Relaxed structures from a DFT study of these cases:
- Ag in place of one Ta atom in the top plane of the Ta(110) surface
- Ag in place of one Ta atom 2.2 Å below the Ta(110) surface
- Ag in place of one Ta atom 4.6 Å below the Ta(110) surface

They can include metastable forms, forms that only their symmetry keeps from distorting, and reference structures, such as a clean host or a free molecule. Many lattices were held, and may come from another functional. Learned potentials proposed many of the starting structures, and made any amorphous part.

A slab (48 Ta atoms), relaxed in rev-vdW-DF2 with the first 16 atoms held:
48
Lattice="8.0841 0 0 -2.6947 7.6218 0 0 0 25.2" pbc="T T F"
Ta 4.042 0 5.5
Ta 6.737 0.953 5.5
Ta 1.347 1.906 5.5
Ta 4.042 2.858 5.5
Ta -1.347 3.811 5.5
Ta 1.347 4.764 5.5
Ta 4.042 5.716 5.5
Ta -1.347 6.669 5.5
Ta 0 0 7.834
Ta 2.695 0.953 7.834
Ta 5.389 1.906 7.834
Ta 0 2.858 7.834
Ta 2.695 3.811 7.834
Ta 5.389 4.764 7.834
Ta 0 5.716 7.834
Ta 2.695 6.669 7.834
Ta 6.735 0.951 10.149
Ta 1.346 1.904 10.15
Ta 4.041 2.856 10.15
Ta 6.735 3.809 10.149
Ta 1.346 4.762 10.149
Ta 4.041 5.715 10.149
Ta -1.349 6.667 10.15
Ta 1.346 7.62 10.149
Ta 2.693 0.95 12.498
Ta 5.387 1.903 12.498
Ta -0.002 2.856 12.498
Ta 2.693 3.808 12.498
Ta 5.387 4.761 12.498
Ta -0.002 5.714 12.498
Ta 2.693 6.666 12.498
Ta 5.387 7.619 12.498
Ta 6.735 0.95 14.83
Ta 1.345 1.903 14.83
Ta 4.04 2.855 14.83
Ta 6.735 3.808 14.83
Ta 1.345 4.761 14.83
Ta 4.04 5.714 14.83
Ta -1.35 6.666 14.83
Ta 1.345 7.619 14.83
Ta 2.692 0.95 17.073
Ta 5.387 1.902 17.073
Ta -0.002 2.855 17.073
Ta 2.692 3.808 17.073
Ta 5.387 4.76 17.073
Ta -0.003 5.713 17.073
Ta 2.692 6.666 17.073
Ta 5.387 7.618 17.073

A slab (1 Ag and 47 Ta atoms), relaxed in rev-vdW-DF2 with the first 16 atoms held:
48
Lattice="8.0841 0 0 -2.6947 7.6218 0 0 0 25.2" pbc="T T F"
Ta 4.042 0 5.5
Ta 6.737 0.953 5.5
Ta 1.347 1.906 5.5
Ta 4.042 2.858 5.5
Ta -1.347 3.811 5.5
Ta 1.347 4.764 5.5
Ta 4.042 5.716 5.5
Ta -1.347 6.669 5.5
Ta 0 0 7.834
Ta 2.695 0.953 7.834
Ta 5.389 1.906 7.834
Ta 0 2.858 7.834
Ta 2.695 3.811 7.834
Ta 5.389 4.764 7.834
Ta 0 5.716 7.834
Ta 2.695 6.669 7.834
Ta 4.039 0.003 10.146
Ta 6.734 0.949 10.149
Ta 1.351 4.768 10.149
Ta 4.046 5.714 10.146
Ta 1.343 1.909 10.155
Ta 4.042 2.859 10.158
Ta -1.342 3.808 10.155
Ta -1.347 6.67 10.158
Ta -0.001 0.009 12.501
Ta 2.692 0.956 12.486
Ta 5.398 1.908 12.501
Ta 0.001 2.859 12.546
Ta 2.687 3.811 12.501
Ta 5.393 4.762 12.486
Ta 0.002 5.709 12.501
Ta 2.695 6.67 12.476
Ta 4.033 0.009 14.831
Ta 6.717 0.926 14.846
Ta 1.368 1.893 14.833
Ta 4.043 2.86 14.804
Ta 6.718 3.827 14.833
Ta 1.368 4.794 14.846
Ta 4.053 5.711 14.831
Ta -1.347 6.671 14.804
Ta 5.306 1.877 17.045
Ta 2.779 3.843 17.045
Ta 0.001 5.807 17.045
Ta 5.39 7.534 17.045
Ta 2.682 0.964 17.07
Ag 0.001 2.86 17.141
Ta 5.404 4.755 17.07
Ta 2.695 6.671 17.109

A slab (1 Ag and 47 Ta atoms), relaxed in rev-vdW-DF2 with the first 16 atoms held:
48
Lattice="8.0841 0 0 -2.6947 7.6218 0 0 0 25.2" pbc="T T F"
Ta 4.042 0 5.5
Ta 6.737 0.953 5.5
Ta 1.347 1.906 5.5
Ta 4.042 2.858 5.5
Ta -1.347 3.811 5.5
Ta 1.347 4.764 5.5
Ta 4.042 5.716 5.5
Ta -1.347 6.669 5.5
Ta 0 0 7.834
Ta 2.695 0.953 7.834
Ta 5.389 1.906 7.834
Ta 0 2.858 7.834
Ta 2.695 3.811 7.834
Ta 5.389 4.764 7.834
Ta 0 5.716 7.834
Ta 2.695 6.669 7.834
Ta 1.346 1.904 10.149
Ta 6.723 3.819 10.147
Ta 4.041 5.715 10.14
Ta 1.36 7.611 10.147
Ta 6.743 0.959 10.16
Ta 4.034 2.849 10.16
Ta 1.342 4.753 10.16
Ta -1.343 6.678 10.16
Ta 2.716 0.933 12.434
Ta -0.026 2.872 12.434
Ta 5.387 1.903 12.511
Ta 2.695 3.812 12.488
Ta 5.386 4.762 12.508
Ta -0.002 5.714 12.511
Ta 2.694 6.666 12.508
Ta 5.384 7.615 12.487
Ta 6.715 0.949 14.846
Ag 1.344 1.902 14.755
Ta 4.058 2.855 14.846
Ta 6.733 3.808 14.816
Ta 1.338 4.778 14.846
Ta 4.039 5.713 14.838
Ta -1.344 6.648 14.846
Ta 1.345 7.618 14.816
Ta 2.708 0.938 17.09
Ta 5.386 1.902 17.083
Ta -0.019 2.866 17.09
Ta 2.701 3.821 17.098
Ta 5.392 4.756 17.058
Ta -0.003 5.713 17.083
Ta 2.685 6.67 17.058
Ta 5.377 7.605 17.098

A slab (1 Ag and 47 Ta atoms), relaxed in rev-vdW-DF2 with the first 16 atoms held:
48
Lattice="8.0841 0 0 -2.6947 7.6218 0 0 0 25.2" pbc="T T F"
Ta 4.042 0 5.5
Ta 6.737 0.953 5.5
Ta 1.347 1.906 5.5
Ta 4.042 2.858 5.5
Ta -1.347 3.811 5.5
Ta 1.347 4.764 5.5
Ta 4.042 5.716 5.5
Ta -1.347 6.669 5.5
Ta 0 0 7.834
Ta 2.695 0.953 7.834
Ta 5.389 1.906 7.834
Ta 0 2.858 7.834
Ta 2.695 3.811 7.834
Ta 5.389 4.764 7.834
Ta 0 5.716 7.834
Ta 2.695 6.669 7.834
Ta 6.752 0.94 10.114
Ta 4.025 2.869 10.114
Ta -1.343 3.818 10.144
Ta 1.341 7.613 10.144
Ta 1.347 1.904 10.154
Ta 1.348 4.762 10.165
Ta 4.041 5.715 10.154
Ta -1.349 6.669 10.165
Ta 2.646 0.942 12.49
Ag 5.388 1.903 12.499
Ta 0.045 2.865 12.49
Ta 2.693 3.808 12.493
Ta 5.38 4.809 12.49
Ta -0.002 5.714 12.497
Ta 2.7 6.619 12.49
Ta 5.387 7.62 12.492
Ta 1.345 1.903 14.814
Ta -1.347 3.811 14.816
Ta 1.346 4.76 14.815
Ta 4.04 5.713 14.814
Ta -1.35 6.666 14.814
Ta 1.343 7.616 14.816
Ta 6.752 0.938 14.876
Ta 4.023 2.867 14.876
Ta 2.7 0.947 17.053
Ta 5.387 1.902 17.06
Ta -0.01 2.858 17.053
Ta 2.663 3.829 17.08
Ta 5.392 4.754 17.053
Ta -0.002 5.713 17.094
Ta 2.688 6.672 17.053
Ta -2.667 7.598 17.08
